Relaxed surfaces of BaHMnSiLaF4Sr (R3m)

Miller indices refer to the conventional cell with roughly a = 4.2 Å, c = 35.5 Å. A slab's termination, or an adsorbate's site, needn't be the most stable one. Unless it was free, the lattice is the bulk crystal's, which may come from another functional.

A (0001) slab (4 Ba, 16 F, 4 H, 4 La, 4 Mn, 4 Si and 4 Sr atoms), relaxed in r2SCAN with the first 16 atoms held:
40
Lattice="7.3656 0 0 0 8.482 0 0 0 25.9412" pbc="T T F"
F 2.473 0.002 11.048
F 6.156 2.118 11.048
F 2.473 4.243 11.048
F 6.156 6.359 11.048
La 4.926 0.002 12.021
La 1.243 2.119 12.021
La 4.926 4.243 12.021
La 1.243 6.36 12.021
Si 0.016 0.005 13.885
Si 3.699 2.115 13.885
Si 0.016 4.246 13.885
Si 3.699 6.356 13.885
Mn 6.149 2.127 14.431
Mn 2.466 4.234 14.431
Mn 6.149 6.368 14.431
Mn 2.466 8.475 14.431
F 0.015 0 7.927
F 3.698 2.12 7.927
F 0.015 4.241 7.927
F 3.698 6.361 7.927
Sr 2.471 0 8.648
Sr 6.153 2.12 8.648
Sr 2.471 4.241 8.648
Sr 6.153 6.361 8.648
F 4.926 -0.001 9.473
F 1.243 2.121 9.473
F 4.926 4.24 9.473
F 1.243 6.362 9.473
H 6.149 2.125 16.182
H 2.467 4.237 16.182
H 6.149 6.366 16.182
H 2.467 8.478 16.182
Ba 4.918 0.003 17.057
Ba 1.236 2.118 17.057
Ba 4.918 4.244 17.057
Ba 1.236 6.359 17.057
F 3.69 2.121 17.969
F 0.007 4.24 17.969
F 3.69 6.362 17.969
F 0.007 8.481 17.969

A (11-20) slab (12 Ba, 48 F, 12 H, 12 La, 12 Mn, 12 Si and 12 Sr atoms), relaxed in r2SCAN:
120
Lattice="7.3656 0 0 -2.4439 23.7537 0 0 0 26.4164" pbc="T T F"
H 5.043 0.813 7.512
H 0.138 12.69 7.512
Si 2.244 3.194 7.82
Ba 2.647 11.86 7.83
Si 4.705 15.071 7.82
Ba -2.258 23.737 7.83
Mn 4.591 2.458 7.942
F 4.973 10.713 7.932
Mn -0.314 14.335 7.942
F 0.068 22.59 7.932
F -0.079 7.467 8.108
F 2.652 9.176 8.114
F 2.382 19.344 8.108
F 5.113 21.053 8.114
La -0.031 5.051 8.169
F 5.027 5.965 8.162
La 2.43 16.927 8.169
F 0.122 17.842 8.162
Sr 4.924 8.376 8.264
Sr 0.02 20.253 8.264
Si 6.1 3.014 9.945
F 1.297 10.889 9.918
Ba -1.173 11.849 9.931
Si 1.196 14.891 9.945
F 3.758 22.766 9.918
Ba 1.288 23.726 9.931
H 1.246 0.732 9.964
Mn 1.223 2.515 9.993
La 3.639 4.908 9.956
Sr 1.271 8.445 10.015
H 3.707 12.609 9.964
Mn 3.683 14.392 9.993
La -1.266 16.785 9.956
Sr 3.732 20.322 10.015
F 1.182 5.94 10.076
F 3.643 17.817 10.076
F 3.666 7.435 10.164
F 6.183 9.115 10.175
F -1.239 19.312 10.164
F 1.278 20.992 10.175
Ba 0.022 0.021 12.144
H 4.906 0.744 12.106
Mn 4.873 2.516 12.1
F 2.452 9.126 12.138
F 4.936 10.829 12.122
Ba 2.482 11.898 12.144
H 0.001 12.621 12.106
Mn -0.031 14.393 12.1
F 4.913 21.003 12.138
F 0.031 22.706 12.122
Si 2.409 3.038 12.163
La -0.032 4.918 12.213
F 4.925 5.899 12.199
F -0.01 7.433 12.175
Sr 4.91 8.39 12.233
Si 4.87 14.915 12.163
La 2.429 16.794 12.213
F 0.02 17.776 12.199
F 2.451 19.309 12.175
Sr 0.006 20.267 12.233
La 3.651 4.918 14.204
F 1.242 5.899 14.218
F 3.673 7.433 14.242
Sr 1.227 8.39 14.183
La -1.254 16.794 14.204
F 3.703 17.776 14.218
F -1.232 19.309 14.242
Sr 3.688 20.267 14.183
Ba 3.704 0.021 14.272
H 1.223 0.744 14.31
Mn 1.191 2.516 14.317
Si 6.092 3.038 14.253
F 6.135 9.126 14.278
F 1.253 10.829 14.294
Ba -1.2 11.898 14.272
H 3.684 12.621 14.31
Mn 3.651 14.393 14.317
Si 1.187 14.915 14.253
F 1.23 21.003 14.278
F 3.714 22.706 14.294
F 2.5 9.115 16.242
F 4.961 20.992 16.242
F 4.864 5.94 16.34
F -0.017 7.435 16.253
F -0.04 17.817 16.34
F 2.444 19.312 16.253
Mn 4.905 2.515 16.423
Sr 4.954 8.445 16.401
Mn 0.001 14.392 16.423
Sr 0.05 20.322 16.401
H 4.929 0.732 16.452
Si 2.418 3.014 16.472
La -0.044 4.908 16.46
F 4.98 10.889 16.498
Ba 2.51 11.849 16.486
H 0.024 12.609 16.452
Si 4.879 14.891 16.472
La 2.417 16.785 16.46
F 0.075 22.766 16.498
Ba -2.395 23.726 16.486
La 3.652 5.051 18.247
Sr 1.241 8.376 18.152
La -1.253 16.927 18.247
Sr 3.702 20.253 18.152
F 1.344 5.965 18.254
F 3.604 7.467 18.309
F 6.335 9.176 18.302
F 3.805 17.842 18.254
F -1.301 19.344 18.309
F 1.431 21.053 18.302
Mn 0.908 2.458 18.475
F 1.29 10.713 18.485
Mn 3.369 14.335 18.475
F 3.751 22.59 18.485
Si 5.926 3.194 18.596
Ba -1.036 11.86 18.586
Si 1.022 15.071 18.596
Ba 1.425 23.737 18.586
H 1.36 0.813 18.904
H 3.821 12.69 18.904

A (01-15) slab (16 Ba, 64 F, 16 H, 16 La, 16 Mn, 16 Si and 16 Sr atoms), relaxed in r2SCAN with the first 72 atoms held:
160
Lattice="8.482 0 0 0 26.7436 0 0 0 27.8609" pbc="T T F"
F -0.001 8.442 11.626
F 4.24 8.442 11.626
F 2.121 21.814 11.626
F 6.362 21.814 11.626
Mn 2.127 0.56 11.696
Mn 6.368 0.56 11.696
Mn 4.234 13.932 11.696
Mn 8.475 13.932 11.696
Ba 0.003 3.384 11.773
Ba 4.244 3.384 11.773
Ba 2.118 16.756 11.773
Ba 6.359 16.756 11.773
Sr 2.121 7.047 12.285
Sr 6.362 7.047 12.285
Sr 0 20.419 12.285
Sr 4.241 20.419 12.285
H 2.124 2.133 12.511
H 6.365 2.133 12.511
Si 2.115 12.881 12.54
Si 6.356 12.881 12.54
H 4.238 15.505 12.511
H 8.479 15.505 12.511
Si 0.005 26.253 12.54
Si 4.246 26.253 12.54
La 0.002 10.661 12.773
La 4.243 10.661 12.773
La 2.119 24.033 12.773
La 6.36 24.033 12.773
F 0 5.873 13.061
F 4.241 5.873 13.061
F 2.12 19.244 13.061
F 6.361 19.244 13.061
F 2.118 9.232 13.419
F 6.359 9.232 13.419
F 0.002 22.603 13.419
F 4.243 22.603 13.419
F 4.24 3.204 14.442
F 8.481 3.204 14.442
F 2.122 16.576 14.442
F 6.363 16.576 14.442
F 2.121 6.75 14.897
F 6.362 6.75 14.897
F -0.001 20.122 14.897
F 4.24 20.122 14.897
Ba 2.118 1.692 15.044
Ba 6.359 1.692 15.044
Mn 2.127 12.24 14.967
Mn 6.368 12.24 14.967
Ba 0.003 15.064 15.044
Ba 4.244 15.064 15.044
Mn 4.234 25.612 14.967
Mn 8.475 25.612 14.967
Sr 0 5.355 15.557
Sr 4.241 5.355 15.557
Sr 2.121 18.727 15.557
Sr 6.362 18.727 15.557
H 4.238 0.441 15.782
H 8.479 0.441 15.782
Si 0.005 11.189 15.811
Si 4.246 11.189 15.811
H 2.124 13.813 15.782
H 6.365 13.813 15.782
Si 2.115 24.56 15.811
Si 6.356 24.56 15.811
La 2.119 8.969 16.045
La 6.36 8.969 16.045
La 0.002 22.341 16.045
La 4.243 22.341 16.045
F 2.12 4.181 16.332
F 6.361 4.181 16.332
F 0 17.552 16.332
F 4.241 17.552 16.332
F 0.008 6.666 7.894
F 4.249 6.666 7.894
F 2.113 20.038 7.894
F 6.354 20.038 7.894
Mn 0.035 2.125 8.493
Mn 4.276 2.125 8.493
Ba 2.131 5.252 8.481
Ba 6.372 5.252 8.481
Mn 2.086 15.497 8.493
Mn 6.327 15.497 8.493
Ba 4.23 18.623 8.481
Ba 8.471 18.623 8.481
F 2.112 10.032 8.574
F 6.353 10.032 8.574
F 0.008 23.404 8.574
F 4.249 23.404 8.574
H 0.012 3.874 8.862
H 4.253 3.874 8.862
H 2.108 17.246 8.862
H 6.349 17.246 8.862
Si 2.165 1.186 9.208
Si 6.406 1.186 9.208
Sr 4.238 8.751 9.154
Sr 8.479 8.751 9.154
Si 4.196 14.558 9.208
Si 8.437 14.558 9.208
Sr 2.123 22.123 9.154
Sr 6.364 22.123 9.154
La 2.1 12.307 9.618
La 6.341 12.307 9.618
La 0.02 25.679 9.618
La 4.261 25.679 9.618
F 2.121 7.511 9.822
F 6.362 7.511 9.822
F 0 20.883 9.822
F 4.241 20.883 9.822
F 4.226 10.944 10.155
F 8.467 10.944 10.155
F 2.135 24.316 10.155
F 6.376 24.316 10.155
F 2.123 4.928 11.04
F 6.364 4.928 11.04
F 4.239 18.299 11.04
F 8.48 18.299 11.04
F 0.005 7.531 16.653
F 4.246 7.531 16.653
F 2.115 20.903 16.653
F 6.356 20.903 16.653
F 2.12 1.5 17.655
F 6.361 1.5 17.655
F 0.001 14.871 17.655
F 4.242 14.871 17.655
F 4.239 5.101 18.038
F 8.48 5.101 18.038
F 2.122 18.472 18.038
F 6.363 18.472 18.038
Ba 0.001 0.024 18.393
Ba 4.242 0.024 18.393
Mn 0.003 10.579 18.366
Mn 4.244 10.579 18.366
Ba 2.12 13.396 18.393
Ba 6.361 13.396 18.393
Mn 2.118 23.951 18.366
Mn 6.359 23.951 18.366
Sr 2.12 3.707 18.729
Sr 6.361 3.707 18.729
Sr 0.001 17.079 18.729
Sr 4.242 17.079 18.729
Si 2.118 9.388 18.992
Si 6.359 9.388 18.992
Si 0.002 22.76 18.992
Si 4.243 22.76 18.992
La 4.238 7.294 19.155
La 8.479 7.294 19.155
H 4.239 12.155 19.176
H 8.48 12.155 19.176
La 2.124 20.666 19.155
La 6.365 20.666 19.155
H 2.122 25.526 19.176
H 6.363 25.526 19.176
F -0.001 2.578 19.354
F 4.24 2.578 19.354
F 2.121 15.95 19.354
F 6.362 15.95 19.354
F 2.118 5.937 19.777
F 6.359 5.937 19.777
F 0.003 19.308 19.777
F 4.244 19.308 19.777

A (0 1 -1 14) slab (12 Ba, 48 F, 12 H, 12 La, 12 Mn, 12 Si and 12 Sr atoms), relaxed in r2SCAN with the first 66 atoms held:
120
Lattice="8.482 0 0 4.241 20.8956 0 0 0 30.5522" pbc="T T F"
La 2.119 6.271 12.121
La 6.36 6.271 12.121
H 4.238 13.701 12.072
H 8.479 13.701 12.072
F 4.24 1.82 12.159
F 8.481 1.82 12.159
F 4.24 16.769 12.186
F 8.481 16.769 12.186
F 4.241 19.774 12.22
F 8.482 19.774 12.22
Mn 2.127 9.664 12.706
Mn 6.368 9.664 12.706
Si 4.246 8.34 12.958
Si 8.487 8.34 12.958
F 2.118 1.676 14.113
F 6.359 1.676 14.113
Ba 4.244 12.122 14.101
Ba 8.485 12.122 14.101
La 4.243 3.241 14.215
La 8.484 3.241 14.215
H 6.365 10.671 14.165
H 10.606 10.671 14.165
Sr 4.241 18.145 14.18
Sr 8.482 18.145 14.18
F 6.363 13.739 14.279
F 10.604 13.739 14.279
F 6.361 16.744 14.313
F 10.602 16.744 14.313
F 6.362 19.686 14.252
F 10.603 19.686 14.252
Mn 4.234 6.634 14.799
Mn 8.475 6.634 14.799
Si 2.115 5.31 15.051
Si 6.356 5.31 15.051
Ba 2.118 9.092 16.194
Ba 6.359 9.092 16.194
F 4.243 19.541 16.206
F 8.484 19.541 16.206
La 2.119 0.211 16.308
La 6.36 0.211 16.308
H 4.238 7.64 16.258
H 8.479 7.64 16.258
Sr 6.362 15.115 16.273
Sr 10.603 15.115 16.273
F 4.24 16.656 16.346
F 8.481 16.656 16.346
F 4.24 10.709 16.372
F 8.481 10.709 16.372
F 4.241 13.714 16.406
F 8.482 13.714 16.406
Mn 2.127 3.604 16.893
Mn 6.368 3.604 16.893
Si 4.246 2.28 17.145
Si 8.487 2.28 17.145
Ba 4.244 6.062 18.287
Ba 8.485 6.062 18.287
F 6.359 16.511 18.3
F 10.6 16.511 18.3
H 2.124 4.61 18.351
H 6.365 4.61 18.351
Sr 4.241 12.084 18.366
Sr 8.482 12.084 18.366
F 6.362 13.626 18.439
F 10.603 13.626 18.439
La 4.243 18.076 18.401
La 8.484 18.076 18.401
F 4.247 4.645 8.067
F 8.488 4.645 8.067
Sr 2.127 6.052 8.142
Sr 6.368 6.052 8.142
F 4.248 7.461 8.112
F 8.489 7.461 8.112
F 2.127 7.589 9.924
F 6.368 7.589 9.924
Sr 4.244 3.156 10.091
Sr 8.485 3.156 10.091
F 2.126 4.675 10.08
F 6.367 4.675 10.08
La 4.257 9.154 10.083
La 8.498 9.154 10.083
F 2.122 1.784 10.164
F 6.363 1.784 10.164
Si 6.379 11.288 10.712
Si 10.62 11.288 10.712
Mn 4.252 12.51 10.679
Mn 8.493 12.51 10.679
F 4.248 4.692 11.928
F 8.489 4.692 11.928
Ba 6.361 15.265 12.124
Ba 10.602 15.265 12.124
Sr 2.121 0.227 12.174
Sr 6.362 0.227 12.174
F 2.122 7.546 18.303
F 6.363 7.546 18.303
F 6.361 10.868 18.318
F 10.602 10.868 18.318
Mn 4.244 0.571 18.989
Mn 8.485 0.571 18.989
Si 6.358 20.129 19.284
Si 10.599 20.129 19.284
F 4.237 13.627 20.333
F 8.478 13.627 20.333
H 4.24 1.554 20.443
H 8.481 1.554 20.443
La 6.354 15.094 20.374
La 10.595 15.094 20.374
Ba 2.12 3.069 20.48
Ba 6.361 3.069 20.48
F 4.241 4.591 20.488
F 8.482 4.591 20.488
Si 4.231 17.046 21.214
Si 8.472 17.046 21.214
Mn 6.348 18.353 21.203
Mn 10.589 18.353 21.203
Ba 4.234 20.809 22.386
Ba 8.475 20.809 22.386
F 2.114 1.48 22.57
F 6.355 1.48 22.57
H 6.354 19.335 22.662
H 10.595 19.335 22.662
